Relaxed structures: amorphous SiO2/HfO2 with an oxide layer of 75% B and 25% Na

Each slab has the added oxide between SiO2 below and HfO2 above. Learned potentials melted, quenched and relaxed it. DFT then relaxed only its middle, for up to 12 steps.

A slab (B6Hf24Na2O106Si24), relaxed in r2SCAN:
162
Lattice="10.5 0 0 0 10.5 0 0 0 29" pbc="T T F"
O 8.869 8.301 5.483
O 10.175 5.834 5.604
O 0.759 0.532 5.74
O 6.502 7.397 5.73
O 6.655 10.052 5.733
O 0.396 3.266 5.786
O 6.299 2.237 5.869
O 8.28 4 5.884
O 0.887 8.255 6.045
Si 7.415 8.677 6.127
Si 10.03 7.358 6.171
Si 9.808 4.388 6.279
O 5.803 4.938 6.282
Si 6.811 3.659 6.476
Si 0.844 1.93 6.591
Si 6.358 0.833 6.714
Si 0.954 9.727 6.726
Si 6.037 6.415 6.925
O 2.39 1.992 7.154
O 4.859 0.7 7.43
O 2.43 9.941 7.394
O 7.738 0.859 7.613
O 4.779 7.23 7.567
O 9.678 7.114 7.734
O 10.159 9.803 7.748
O 10.222 1.77 7.791
O 7.6 8.695 7.77
Si 3.263 0.778 7.864
O 9.866 4.404 7.893
O 6.827 3.411 8.072
O 7.197 6.24 8.084
Si 9.21 0.554 8.26
Si 8.287 7.394 8.502
O 2.878 5.903 8.634
O 4.265 3.652 8.891
Si 3.914 7.117 8.91
O 1.536 3.659 9.07
Si 10.48 4.073 9.311
O 2.976 8.391 9.343
O 3.058 0.98 9.438
Si 5.867 3.226 9.373
Si 2.92 4.435 9.387
O 8.935 0.254 9.795
O 5.653 1.735 9.981
O 9.471 3.021 10.003
O 8.459 7.582 10.086
O 4.832 6.898 10.256
O 10.497 5.321 10.351
O 0.467 8.185 10.362
O 6.915 3.773 10.548
Si 2.007 8.489 10.65
Si 2.758 0.867 11
O 3.017 4.517 11.012
Si 8.341 3.198 11.165
Si 9.588 8.002 11.192
Si 8.33 0.181 11.285
O 1.962 9.986 11.303
O 6.732 10.381 11.423
Si 5.661 1.106 11.49
O 2.009 2.165 11.604
O 2.662 7.404 11.69
O 4.151 0.587 11.784
Si 4.267 7.086 11.774
O 8.439 1.708 11.858
O 9.104 9.388 11.926
Si 10.181 5.259 11.968
Si 2.314 3.669 12.234
O 8.863 4.332 12.192
O 9.841 6.825 12.288
O 0.961 4.494 12.64
O 5.951 2.16 12.67
O 4.74 5.823 12.66
O 4.81 8.357 12.675
O 3.29 3.478 13.494
B 5.573 5.805 13.77
Na 2.947 10.231 13.825
B 4.96 8.023 13.994
Hf 5.026 2.878 14.239
O 5.987 4.683 14.321
O 5.87 7.047 14.373
O 1.399 1.099 14.655
O 9.309 5.525 14.755
O 4.083 8.494 14.926
O 4.517 1.018 14.955
B 9.214 4.468 15.393
B 1.678 1.937 15.521
Na 7.824 6.839 15.859
O 5.719 2.875 16.222
O 9.058 3.462 16.166
B 4.448 8.424 16.291
O 2.034 2.811 16.388
O 5.614 9.164 16.483
Hf 5.123 0.962 16.783
O 3.694 7.836 17.207
B 6.724 9.192 17.378
O 6.982 0.066 17.578
O 0.726 7.374 17.677
O 3.602 10.474 17.691
O 3.854 5.021 17.848
O 7.354 5.256 17.798
O 7.367 8.122 17.761
O 0.689 10.218 17.751
Hf 5.672 4.021 18.007
O 0.371 4.586 18.067
Hf 2.018 8.772 18.083
Hf 2.214 3.772 18.235
Hf 8.921 3.802 18.239
O 4.369 2.383 18.306
O 7.079 2.738 18.736
O 9.42 2.003 18.852
O 1.921 2.115 19.306
Hf 0.385 6.35 19.348
Hf 0.328 0.69 19.364
Hf 7.508 0.895 19.45
Hf 7.442 6.655 19.417
Hf 3.671 0.903 19.494
Hf 3.97 6.38 19.501
O 9.227 7.401 19.628
O 5.579 7.462 19.613
O 2.252 7.482 19.652
O 5.607 0.189 19.864
O 2.194 4.921 19.916
O 5.529 4.854 19.882
O 9.028 4.899 19.898
O 2.132 10.075 19.907
O 9.073 10.235 19.944
O 0.357 0.878 21.559
O 3.86 0.873 21.558
O 7.365 0.877 21.562
O 0.36 6.128 21.571
O 3.862 6.123 21.567
O 7.368 6.126 21.566
O 0.364 3.601 21.766
O 3.86 3.597 21.756
O 7.365 3.6 21.761
O 0.364 8.848 21.758
O 3.865 8.846 21.753
O 7.369 8.848 21.756
Hf 5.613 4.714 22.047
Hf 2.115 9.963 22.038
Hf 5.616 9.964 22.041
Hf 9.116 9.967 22.044
Hf 2.113 4.715 22.054
Hf 9.114 4.717 22.055
Hf 0.362 2.125 23.148
Hf 3.861 2.126 23.144
Hf 7.363 2.128 23.148
Hf 3.866 7.379 23.148
Hf 7.367 7.38 23.149
Hf 0.365 7.382 23.153
O 2.11 0.832 23.509
O 5.612 0.833 23.514
O 9.113 0.835 23.519
O 2.115 6.087 23.525
O 5.618 6.084 23.519
O 9.114 6.087 23.529
O 2.114 3.274 23.581
O 5.609 3.274 23.571
O 9.112 3.276 23.581
O 2.118 8.529 23.572
O 5.616 8.526 23.57
O 9.116 8.531 23.576

A slab (B6Hf24Na2O106Si24), relaxed in r2SCAN:
162
Lattice="10.5 0 0 0 10.5 0 0 0 28" pbc="T T F"
O 4.819 0.511 5.035
O 2.461 5.691 5.199
O 5.513 8.206 5.187
O 7.657 6.452 5.34
O 1.726 8.403 5.302
O 7.354 10.024 5.303
O 10.147 10.12 5.275
O 2.208 0.648 5.363
O 3.628 3.132 5.389
O 5.112 5.533 5.375
O 10.402 6.494 5.569
Si 5.764 9.775 5.63
Si 3.611 1.467 5.711
Si 3.704 4.766 5.801
Si 6.106 6.777 5.779
Si 1.471 6.856 5.836
Si 1.202 9.896 5.782
Si 8.765 9.824 6.12
Si 8.962 6.721 6.311
O 8.879 8.307 6.716
O 5.441 9.821 7.237
O 8.666 0.412 7.309
O 3.866 1.414 7.312
O 3.632 4.993 7.422
O 1.766 6.825 7.445
O 6.324 6.992 7.384
O 1.096 9.805 7.386
O 8.414 3.063 7.457
O 8.94 5.704 7.59
Si 5.03 0.634 8.129
Si 7.987 1.631 8.106
O 6.371 1.542 8.179
Si 3.048 6.274 8.267
Si 8.961 4.293 8.387
O 4.09 7.516 8.465
O 0.04 3.918 8.748
Si 5.664 7.193 8.822
O 1.077 1.355 8.906
Si 0.977 10.24 8.899
O 5.715 5.706 9.422
O 8.54 1.575 9.589
Si 0.898 2.809 9.601
O 10.065 9.843 9.562
O 4.629 0.343 9.706
O 7.883 4.324 9.656
O 2.625 5.867 9.747
O 2.034 9.336 9.745
O 2.411 3.298 9.809
O 6.541 8.166 9.796
Si 6.393 4.58 10.338
O 5.153 3.487 10.405
Si 3.595 3.329 10.928
O 0.018 2.566 10.98
B 7.249 8.159 10.993
Si 9.029 1.887 11.053
O 8.567 8.506 11.056
Si 9.709 9.605 11.114
Si 3.06 6.12 11.277
Si 2.065 8.916 11.323
Si 4.335 0.475 11.35
O 4.502 6.764 11.543
O 3.503 1.867 11.604
O 2.083 7.337 11.74
O 9.204 0.474 11.838
O 7.833 2.634 11.829
O 3.148 4.6 11.891
O 6.578 5.169 11.852
O 0.602 9.351 11.936
O 3.329 9.765 11.864
O 6.724 7.772 12.18
O 5.593 0.497 12.361
Si 5.804 6.476 12.467
B 8.084 2.857 13.157
Na 0.454 1.263 13.297
O 9.342 3.234 13.54
O 5.436 6.376 14.012
O 7.15 2.705 14.143
Hf 5.971 0.898 14.319
O 7.625 10.28 14.659
O 1.858 1.81 14.796
O 4.288 1.891 14.805
O 4.944 9.517 14.964
O 8.761 5.893 15.247
Hf 8.783 3.967 15.325
O 10.11 0.375 15.423
B 3.067 2.076 15.363
O 9.299 8.283 15.523
Hf 5.196 7.462 15.649
Si 8.835 9.864 15.632
B 8.57 7.101 16.009
Na 1.207 8.323 15.957
O 3.322 7.305 16.137
O 7.132 7.388 16.25
B 4.317 9.796 16.16
O 3.135 10.355 16.379
O 6.349 1.324 16.546
O 10.197 3.299 16.471
Hf 0.825 1.568 16.614
O 2.815 2.516 16.716
O 7.623 3.317 16.866
B 6.385 2.654 16.967
O 8.408 10.037 17.241
O 4.999 9.269 17.274
O 5.376 3.342 17.508
O 8.915 6.76 17.459
O 5.189 6.446 17.573
O 1.267 6.617 17.55
O 1.028 10.242 17.684
Hf 3.16 6.648 18.092
Hf 6.465 0.016 18.247
Hf 7.008 6.715 18.291
O 10.18 1.691 18.441
Hf 3.051 10.255 18.448
Hf 3.728 2.955 18.53
Hf 8.987 3.299 18.593
O 4.757 0.983 18.676
Hf 10.343 6.563 18.822
Hf 9.78 10.2 18.765
O 2.906 4.788 18.869
O 2.731 8.382 19.046
O 7.628 1.409 19.084
O 2.312 1.529 19.083
O 10.311 4.608 19.054
O 7.532 4.939 19.082
O 7.103 8.575 19.064
O 10.351 8.467 19.359
O 3.619 3.164 20.681
O 8.872 3.165 20.699
O 3.615 6.663 20.681
O 8.867 6.668 20.699
O 3.621 10.177 20.682
O 8.876 10.174 20.7
O 1.09 3.164 20.886
O 6.346 3.167 20.891
O 1.087 6.663 20.882
O 6.341 6.668 20.885
O 1.093 10.166 20.887
O 6.347 10.169 20.891
Hf 2.207 1.417 21.168
Hf 7.461 1.418 21.185
Hf 2.203 4.915 21.165
Hf 7.457 4.917 21.181
Hf 2.202 8.415 21.164
Hf 7.456 8.418 21.182
Hf 4.867 3.166 22.272
Hf 10.124 3.162 22.282
Hf 4.865 6.666 22.27
Hf 10.121 6.663 22.281
Hf 4.869 10.169 22.27
Hf 10.126 10.165 22.282
O 3.576 1.421 22.643
O 3.572 4.918 22.638
O 3.573 8.418 22.633
O 0.773 1.414 22.702
O 6.016 1.417 22.704
O 8.83 1.417 22.661
O 0.769 4.913 22.7
O 6.012 4.919 22.699
O 8.826 4.916 22.655
O 0.769 8.411 22.697
O 6.012 8.417 22.701
O 8.827 8.417 22.655

A slab (B6Hf24Na2O106Si24), relaxed in r2SCAN:
162
Lattice="10.5 0 0 0 10.5 0 0 0 28" pbc="T T F"
O 3.666 2.724 5.137
O 3.032 5.545 5.061
O 1.016 7.548 5.095
O 10.329 9.98 5.286
O 8.821 7.913 5.362
O 4.324 0.111 5.522
O 6.169 8.656 5.486
O 1.853 0.997 5.669
O 6.963 6.157 5.726
Si 2.386 6.914 5.742
O 3.54 8.05 5.723
O 9.912 2.078 5.782
Si 3.625 4.202 5.827
Si 10.304 8.427 5.764
Si 3.38 1.358 5.989
Si 7.364 7.682 6.029
Si 0.332 0.782 6.104
Si 4.714 9.126 6.067
O 7.902 3.769 6.214
O 5.187 4.408 6.194
O 10.488 4.592 6.506
Si 9.413 3.357 6.649
Si 6.7 4.818 6.571
O 2.556 3.998 7.05
O 1.871 6.428 7.226
O 10.494 8.426 7.394
Si 1.29 4.928 7.462
O 3.558 1.579 7.596
O 7.48 7.823 7.629
O 0.295 0.471 7.708
O 4.841 9.188 7.668
O 9.469 2.91 8.21
O 6.757 5.049 8.183
Si 10.331 9.633 8.483
O 4.723 3.605 8.81
O 5.641 0.989 8.887
Si 4.385 2.024 8.92
O 8.775 9.674 8.901
O 0.866 4.593 8.988
Si 7.751 8.444 9.114
Si 5.202 9.918 9.052
Si 5.761 4.69 9.362
Si 10.241 3.502 9.493
O 6.411 9.104 9.679
O 5.092 6.099 9.81
O 0.642 9.318 9.826
O 3.942 9.855 10.047
O 8.204 7.426 10.326
O 3.669 1.851 10.386
O 0.468 2.355 10.399
O 6.451 3.975 10.624
O 9.407 4.081 10.773
Na 2.38 3.603 11.104
Si 3.51 0.399 11.237
O 3.4 7.409 11.25
Si 4.853 6.782 11.261
Si 0.83 9.621 11.414
O 1.929 0.286 11.522
Si 10.115 2.921 11.772
O 6.071 7.653 11.82
Si 7.654 7.193 11.868
Si 6.435 4.513 12.134
O 1.386 8.28 12.131
O 9.983 10.037 12.178
O 8.996 1.896 12.261
O 4.946 5.403 12.254
O 7.579 5.61 12.298
B 2.453 7.451 12.266
O 4.31 0.165 12.582
O 0.67 3.387 12.841
O 8.445 7.875 13.048
O 6.277 3.331 13.148
O 3.188 4.063 13.098
Si 9.179 0.552 13.187
O 2.631 6.671 13.339
O 7.678 0.001 13.434
B 4.017 5.03 13.44
O 10.336 7.064 14.221
B 9.202 7.801 14.222
B 6.602 10.467 14.248
O 2.521 1.223 14.333
Hf 1.973 3.038 14.461
O 9.943 0.808 14.561
Si 6.622 2.735 14.622
O 4.567 5.375 14.611
O 5.86 9.424 14.638
O 5.992 1.216 14.661
Hf 3.987 10.464 14.656
O 8.178 2.813 14.868
Hf 1.571 7.137 15.1
O 2.893 8.861 15.183
O 8.776 8.467 15.326
O 3.411 3.55 15.742
O 5.84 3.634 15.714
B 4.45 4.46 15.741
O 0.528 3.216 15.84
Na 6.633 7.579 15.858
Hf 9.424 1.985 16.188
O 1.702 5.562 16.161
O 0.84 8.219 16.685
O 3.86 0.314 16.761
O 8.219 0.286 16.838
O 0.573 0.208 17.033
O 4.697 5.192 16.962
Hf 9.537 9.197 17.078
O 7.805 5.682 17.176
Hf 2.47 9.334 17.222
O 7.907 2.724 17.538
Hf 6.513 4.207 17.628
Hf 1.057 4.311 17.633
B 8.913 6.247 17.782
O 3.58 7.879 17.893
O 8.896 7.605 18.01
O 10.263 2.722 18.115
O 9.99 5.452 18.119
O 2.387 2.436 18.414
O 5.653 2.5 18.505
Hf 7.456 1.05 18.614
Hf 4.109 1.302 18.597
Hf 4.016 6.129 18.649
Hf 0.773 1.208 18.748
O 2.388 5.118 19.011
O 5.817 10.489 19.043
O 9.343 0.021 19.086
O 2.431 10.344 19.052
O 5.781 5.235 19.18
O 0.601 1.131 20.765
O 4.108 1.133 20.76
O 7.611 1.127 20.769
O 0.597 6.378 20.765
O 4.106 6.378 20.761
O 7.603 6.377 20.765
O 4.109 9.108 20.945
O 7.602 3.85 20.954
O 0.601 3.854 20.953
O 4.104 3.857 20.954
O 0.605 9.106 20.956
O 7.611 9.103 20.956
Hf 2.352 4.974 21.247
Hf 5.855 4.974 21.248
Hf 9.351 4.973 21.247
Hf 2.358 10.225 21.243
Hf 5.862 10.226 21.243
Hf 9.358 10.226 21.254
Hf 0.604 2.389 22.346
Hf 4.106 2.391 22.343
Hf 7.604 2.389 22.349
Hf 0.602 7.64 22.345
Hf 4.105 7.643 22.338
Hf 7.604 7.638 22.347
O 2.36 1.101 22.71
O 5.856 1.102 22.712
O 9.359 1.101 22.726
O 9.352 6.349 22.717
O 2.353 6.354 22.711
O 5.856 6.352 22.717
O 2.353 3.542 22.774
O 5.853 3.543 22.778
O 9.352 3.541 22.774
O 2.359 8.793 22.768
O 5.853 8.793 22.768
O 9.355 8.791 22.781

A slab (B6Hf24Na2O106Si24), relaxed in r2SCAN:
162
Lattice="10.5 0 0 0 10.5 0 0 0 29" pbc="T T F"
O 9.397 2.346 5.433
O 8.346 4.826 5.44
O 0.727 4.237 5.467
Si 9.644 3.925 5.835
O 1.41 1.772 5.903
O 10.32 10.194 5.924
O 6.551 6.678 6.047
O 3.377 3.662 6.11
Si 10.37 1.303 6.219
Si 1.814 3.294 6.313
O 2.364 9.515 6.428
Si 7.235 5.285 6.557
O 6.019 4.172 6.702
O 4.699 8.564 6.652
Si 0.819 9.331 6.879
O 4.219 6.012 6.971
Si 5.361 7.169 7.039
Si 4.443 4.417 7.094
O 0.429 7.787 7.207
O 9.6 4.135 7.422
Si 3.451 9.07 7.556
O 9.992 1.498 7.801
O 1.483 3.366 7.911
O 7.773 5.666 8.066
O 2.749 7.837 8.394
O 0.869 9.965 8.379
Si 0.24 4.218 8.54
O 4.112 3.984 8.619
Si 1.226 7.245 8.556
O 5.928 7.349 8.566
O 4.053 10.207 8.559
O 0.948 5.666 8.652
Si 10.428 0.563 9.054
Si 7.158 6.568 9.251
O 9.071 10.402 9.628
O 6.438 0.276 9.791
O 9.903 3.742 9.839
O 8.216 7.623 9.923
O 0.625 7.791 9.93
Si 4.864 10.384 9.942
O 0.778 1.233 10.231
Si 3.67 4.157 10.199
O 6.643 5.619 10.444
O 2.232 3.388 10.498
Si 7.856 0.37 10.579
O 3.348 5.734 10.576
O 4.186 1.05 10.823
O 4.632 9.017 10.802
O 8.243 1.885 11.08
Si 9.23 3.217 11.23
Si 1.364 2.296 11.315
O 4.724 3.677 11.303
Si 0.876 7.876 11.502
Si 8.406 8.126 11.456
O 7.775 9.639 11.708
O 2.016 9.014 11.767
O 8.443 4.432 11.929
Si 7.178 5.456 11.967
O 0.047 2.848 12.102
Si 2.999 6.069 12.141
O 9.906 8.249 12.056
Si 3.622 8.877 12.066
O 1.425 6.511 12.18
Si 3.835 1.196 12.403
O 7.648 7.005 12.393
O 2.258 1.586 12.461
O 3.848 7.391 12.654
O 6.093 4.897 12.977
O 3.933 10.163 13.039
Si 4.743 3.914 13.074
O 3.324 4.814 13.075
O 4.706 2.231 13.245
Na 7.417 8.704 14.175
O 4.862 3.981 14.844
Na 2.271 10.251 14.985
O 5.224 8.565 15.323
O 9.439 9.009 15.311
O 6.849 6.805 15.424
B 5.571 7.23 15.508
O 4.517 6.292 15.638
O 7.57 1.699 15.699
B 7.628 2.967 15.704
O 0.224 0.54 15.756
O 7.689 4.214 15.844
B 4.934 4.898 15.765
O 4.351 0.172 15.961
O 0.169 7.054 15.951
B 9.779 10.155 16.025
B 9.649 7.871 16.124
B 5.275 9.709 16.122
O 5.347 4.715 17.096
O 6.224 9.825 17.135
Hf 7.524 5.914 17.19
O 8.819 7.702 17.259
O 9.213 10.254 17.324
O 2.222 2.294 17.537
O 2.313 5.036 17.488
O 2.163 10.303 17.532
O 9.406 5.197 17.566
O 2.381 7.562 17.621
O 5.708 2.018 17.693
O 9.261 2.282 17.711
Hf 3.846 1.035 17.757
Hf 7.517 1.073 17.83
Hf 0.7 6.202 17.779
O 5.835 7.179 17.797
Hf 0.525 1.056 17.865
Hf 3.975 6.273 17.938
O 7.331 4.748 18.875
Hf 5.691 3.548 19.049
Hf 2.27 8.952 19.047
O 4.167 10.005 19.029
Hf 2.259 3.665 19.072
Hf 9.26 3.763 19.064
Hf 5.899 8.752 19.061
Hf 9.172 8.848 19.078
O 0.562 4.796 19.337
O 4.063 4.812 19.338
O 0.398 10.057 19.258
O 7.529 10.105 19.255
O 0.422 7.53 19.37
O 0.556 2.306 19.531
O 3.938 2.271 19.515
O 7.478 2.312 19.524
O 4.015 7.565 19.564
O 7.606 7.573 19.587
O 2.262 3.449 21.177
O 5.762 3.451 21.178
O 9.256 3.453 21.18
O 2.261 8.701 21.189
O 5.762 8.703 21.191
O 9.254 8.704 21.192
O 2.263 0.922 21.375
O 5.764 0.923 21.378
O 9.263 0.925 21.378
O 2.264 6.176 21.381
O 5.765 6.176 21.383
O 9.264 6.178 21.385
Hf 0.513 2.038 21.66
Hf 4.015 2.037 21.661
Hf 7.513 2.041 21.663
Hf 0.513 7.29 21.675
Hf 4.016 7.289 21.674
Hf 7.513 7.294 21.678
Hf 2.264 4.7 22.763
Hf 5.765 4.7 22.766
Hf 9.264 4.702 22.767
Hf 2.263 9.956 22.77
Hf 5.763 9.955 22.772
Hf 9.262 9.957 22.773
O 0.512 3.408 23.131
O 4.013 3.407 23.133
O 7.512 3.408 23.138
O 0.511 8.661 23.145
O 4.012 8.66 23.146
O 0.514 0.603 23.192
O 4.012 0.603 23.192
O 7.514 0.604 23.195
O 0.517 5.848 23.197
O 4.014 5.847 23.196
O 7.515 5.849 23.198
O 7.511 8.661 23.153

A slab (B6Hf24Na2O106Si24), relaxed in r2SCAN:
162
Lattice="10.5 0 0 0 10.5 0 0 0 29" pbc="T T F"
O 9.19 0.723 5.481
O 6.332 1.3 5.46
O 3.861 0.31 5.624
O 1.359 10.039 5.707
O 3.289 8.157 5.887
O 3.444 5.372 6.04
Si 7.74 1.018 6.235
Si 4.929 1.329 6.314
Si 2.856 9.693 6.27
Si 10.483 0.13 6.352
O 4.402 2.863 6.394
Si 3.821 6.833 6.667
O 5.456 6.79 6.684
O 1.947 3.514 7.039
Si 3.469 4.04 6.99
O 7.414 4.981 6.953
O 8.003 7.577 7.05
O 7.447 10.14 7.017
O 0.426 1.409 7.222
O 7.867 2.301 7.221
O 9.841 3.925 7.188
O 9.927 9.384 7.226
Si 6.879 6.454 7.378
Si 0.567 2.962 7.614
Si 8.284 3.799 7.649
Si 8.409 9.022 7.655
O 5.157 0.792 7.848
O 3.045 9.826 7.9
O 3.082 6.84 8.145
O 3.98 4.497 8.495
O 5.314 8.679 8.668
Si 4.472 10.071 8.673
O 6.716 6.516 8.998
O 0.556 2.949 9.232
O 8.104 3.951 9.241
O 8.279 9.181 9.247
Si 3.47 5.839 9.322
Si 5.779 7.558 9.795
O 5.52 3.371 10.013
O 4.054 0.13 10.114
O 4.589 6.556 10.217
Na 8.808 7.095 10.194
O 2.195 5.704 10.283
Na 9.034 0.461 10.375
Si 7.086 3.451 10.46
Si 1.213 2.93 10.723
O 2.867 3.064 10.875
O 6.606 7.979 11.108
O 7.381 2.009 11.171
Si 4.471 3.175 11.261
O 0.674 1.523 11.389
O 0.522 4.232 11.435
O 7.169 4.63 11.598
O 3.226 8.669 11.604
Si 1.355 5.611 11.654
Si 3.869 10.166 11.652
O 0.47 6.964 11.827
O 4.969 1.866 12.008
O 7.691 10.322 12.101
Si 6.417 1.016 12.292
O 4.859 4.419 12.284
Si 7.368 8.772 12.291
O 5.349 10.091 12.303
O 8.828 8.049 12.37
O 2.759 0.49 12.5
B 6.137 4.915 12.47
O 0.405 9.621 12.599
Si 1.161 0.562 12.652
O 4.634 7.253 12.752
B 3.458 7.932 12.757
Si 10.377 8.094 12.877
O 2.26 5.499 12.985
O 6.461 5.724 13.539
O 2.658 7.964 13.825
O 6.722 8.42 13.83
O 6.633 1.259 13.879
O 0.863 1.347 14.034
O 1.232 3.705 14.014
Si 5.659 7.063 13.962
B 2.026 4.828 14.147
O 10.475 7.613 14.414
B 1.448 2.474 14.557
Hf 6.674 10.278 15.191
O 2.536 5.283 15.344
O 4.931 7.151 15.353
O 2.314 2.407 15.596
Hf 2.987 7.692 15.802
O 2.496 9.569 15.822
O 8.384 0.425 15.877
Si 10.266 7.159 15.972
O 9.819 5.606 16.052
O 4.989 0.203 16.16
Hf 2.874 0.729 16.652
O 9.293 8.158 16.743
O 1.181 7.298 16.844
O 6.823 9.045 16.912
B 8.738 0.916 17.088
Hf 2.64 4.18 17.104
O 8.918 2.281 17.279
O 4.025 2.824 17.393
O 0.852 3.545 17.61
O 4.08 8.07 17.56
Hf 9.495 4.511 17.674
O 1.211 0.807 17.781
Hf 5.283 9.665 18.023
O 7.528 4.097 18.127
O 7.89 6.352 18.147
O 8.629 0.226 18.299
B 6.963 5.358 18.348
Hf 8.152 8.366 18.315
O 2.846 5.703 18.364
O 3.655 0.319 18.51
O 5.677 5.575 18.647
O 6.15 0.846 18.819
O 10.405 5.6 18.973
Hf 0.838 2.113 19.112
Hf 7.726 2.137 19.1
Hf 0.891 7.247 19.094
Hf 4.473 2.055 19.19
Hf 4.291 6.888 19.168
O 6.044 8.39 19.461
O 9.803 8.378 19.539
O 2.592 2.926 19.628
O 9.573 2.986 19.646
O 2.613 8.092 19.711
O 6.061 3.12 19.754
O 0.862 1.834 21.284
O 4.359 1.835 21.286
O 7.861 1.834 21.285
O 0.863 7.085 21.288
O 4.36 7.084 21.289
O 7.858 7.086 21.289
O 0.86 4.356 21.477
O 4.36 4.356 21.481
O 7.861 4.356 21.48
O 0.86 9.605 21.479
O 4.363 9.608 21.478
O 7.859 9.606 21.482
Hf 2.609 3.238 21.77
Hf 6.11 3.239 21.77
Hf 9.61 3.238 21.769
Hf 2.611 8.489 21.772
Hf 6.109 8.487 21.775
Hf 9.61 8.488 21.773
Hf 0.861 0.573 22.866
Hf 4.362 0.573 22.867
Hf 7.861 0.571 22.868
Hf 0.861 5.821 22.867
Hf 4.359 5.822 22.87
Hf 7.86 5.822 22.868
O 2.609 1.862 23.242
O 6.111 1.856 23.237
O 9.61 1.858 23.238
O 2.61 7.112 23.245
O 6.107 7.107 23.244
O 9.61 7.109 23.242
O 2.607 4.671 23.296
O 6.111 4.667 23.299
O 9.611 4.669 23.297
O 2.612 9.922 23.295
O 6.109 9.916 23.304
O 9.611 9.918 23.3

A slab (B6Hf24Na2O106Si24), relaxed in r2SCAN:
162
Lattice="10.5 0 0 0 10.5 0 0 0 28" pbc="T T F"
O 3.067 4.83 5.087
O 5.625 4.54 5.207
O 4.667 7.1 5.155
O 2.52 8.545 5.282
O 5.421 1.825 5.468
O 1.335 2.779 5.496
O 0.708 10.421 5.539
Si 4.436 5.567 5.601
O 0.04 7.7 5.617
O 4.965 9.688 5.6
O 9.241 5.176 5.727
Si 4.02 8.399 5.891
O 3.071 0.876 5.988
O 7.597 3.036 5.966
Si 1.106 8.886 5.999
Si 1.522 1.25 6.102
Si 5.995 3.208 6.072
Si 2.011 4.146 6.129
Si 4.64 0.647 6.233
Si 10.241 6.297 6.395
O 1.077 5.396 6.583
Si 8.636 4.002 6.697
O 4.352 5.691 7.222
O 9.753 3.099 7.438
O 2.792 3.655 7.482
O 3.855 8.33 7.521
O 1.115 1.322 7.647
O 5.402 3.393 7.596
O 1.316 8.785 7.626
O 5.012 0.699 7.817
O 9.558 6.74 7.814
O 7.817 4.798 7.853
Si 4.153 4.334 8.081
Si 10.461 2.067 8.456
Si 2.661 8.774 8.543
Si 8.626 5.834 8.783
O 2.874 10.307 9.025
Si 4.343 0.46 9.241
O 9.586 1.01 9.383
O 0.772 2.971 9.539
O 4.09 4.612 9.627
O 7.789 6.906 9.671
O 2.648 7.799 9.815
O 9.418 4.969 9.887
O 4.297 1.834 10.111
O 5.113 9.864 10.159
O 5.494 6.65 10.568
Si 4.519 5.415 10.944
Si 9.603 0.611 10.992
Si 6.954 7.198 11.023
Si 0.915 2.974 11.133
O 10.15 9.611 11.342
Si 9.851 5.328 11.403
Si 2.888 7.571 11.413
O 10.01 6.922 11.524
Si 3.664 1.826 11.623
O 2.402 2.77 11.649
O 3.169 6 11.612
O 7.25 8.687 11.597
O 8.122 0.642 11.659
O 10.481 1.776 11.717
O 0.656 4.457 11.726
Si 4.576 9.808 11.711
O 3.288 0.277 11.899
O 5.244 4.392 11.935
O 4.172 8.317 12.073
O 1.663 8.18 12.185
Si 0.077 8.299 12.217
O 7.262 6.392 12.399
O 8.825 4.652 12.475
Si 7.257 10.066 12.496
O 5.716 10.464 12.606
O 4.564 2.351 12.852
B 4.862 3.651 13.041
B 7.696 5.222 12.958
O 10.162 8.288 13.761
O 7.037 4.689 13.993
O 7.694 9.918 14.066
O 4.792 4.24 14.26
B 5.802 5.152 14.487
Na 7.5 7.63 14.507
B 10.491 7.205 14.659
Na 10.463 4.35 14.9
O 1.26 6.818 14.944
O 5.685 6.31 15.105
O 9.358 6.535 15.069
B 7.132 10.437 15.273
O 5.93 0.49 15.373
O 8.823 2.803 15.371
B 7.863 3.426 16.049
O 7.906 10.297 16.433
O 7.756 4.713 16.588
O 3.681 7.926 16.734
O 7.031 2.536 16.782
O 0.442 2.644 16.815
O 3.619 2.656 16.797
O 3.59 0.148 16.919
O 0.343 0.158 16.897
O 3.635 5.422 16.89
O 7.224 7.606 16.877
O 0.118 7.882 16.934
Hf 9.24 1.424 17.029
O 0.265 5.326 16.962
Hf 1.913 6.721 16.974
Hf 5.223 1.431 17.067
Hf 5.268 6.747 17.072
Hf 9.045 6.603 17.162
Hf 2.001 1.441 17.344
Hf 3.678 9.236 18.35
Hf 7.292 9.19 18.325
Hf 0.277 4.01 18.42
Hf 3.684 4.065 18.363
Hf 0.195 9.257 18.396
O 8.993 2.838 18.484
Hf 7.185 3.913 18.48
O 1.966 8.138 18.542
O 5.64 0.204 18.636
O 5.404 2.894 18.624
O 5.452 8.194 18.568
O 5.617 5.43 18.669
O 8.944 8.11 18.698
O 8.948 0.178 18.762
O 2.017 2.868 18.779
O 1.974 5.426 18.828
O 8.915 5.375 18.846
O 1.969 0.152 18.902
O 0.241 4.287 20.494
O 3.738 4.285 20.495
O 7.238 4.287 20.493
O 0.24 9.537 20.492
O 3.738 9.536 20.493
O 7.24 9.537 20.49
O 0.241 1.564 20.686
O 3.74 1.563 20.687
O 7.239 1.563 20.686
O 0.241 6.814 20.687
O 3.74 6.812 20.69
O 7.241 6.813 20.686
Hf 1.99 0.451 20.977
Hf 5.489 0.45 20.976
Hf 8.99 0.451 20.975
Hf 1.989 5.7 20.979
Hf 5.49 5.699 20.978
Hf 8.991 5.7 20.977
Hf 0.241 3.035 22.076
Hf 3.74 3.035 22.078
Hf 7.24 3.035 22.077
Hf 0.24 8.287 22.077
Hf 3.741 8.286 22.077
Hf 7.241 8.286 22.074
O 8.99 4.329 22.45
O 5.491 9.581 22.45
O 8.988 9.58 22.447
O 1.991 1.888 22.501
O 5.49 1.89 22.501
O 8.989 1.888 22.5
O 1.987 4.33 22.453
O 5.49 4.331 22.452
O 1.99 7.139 22.502
O 5.492 7.141 22.5
O 8.99 7.139 22.502
O 1.988 9.581 22.45
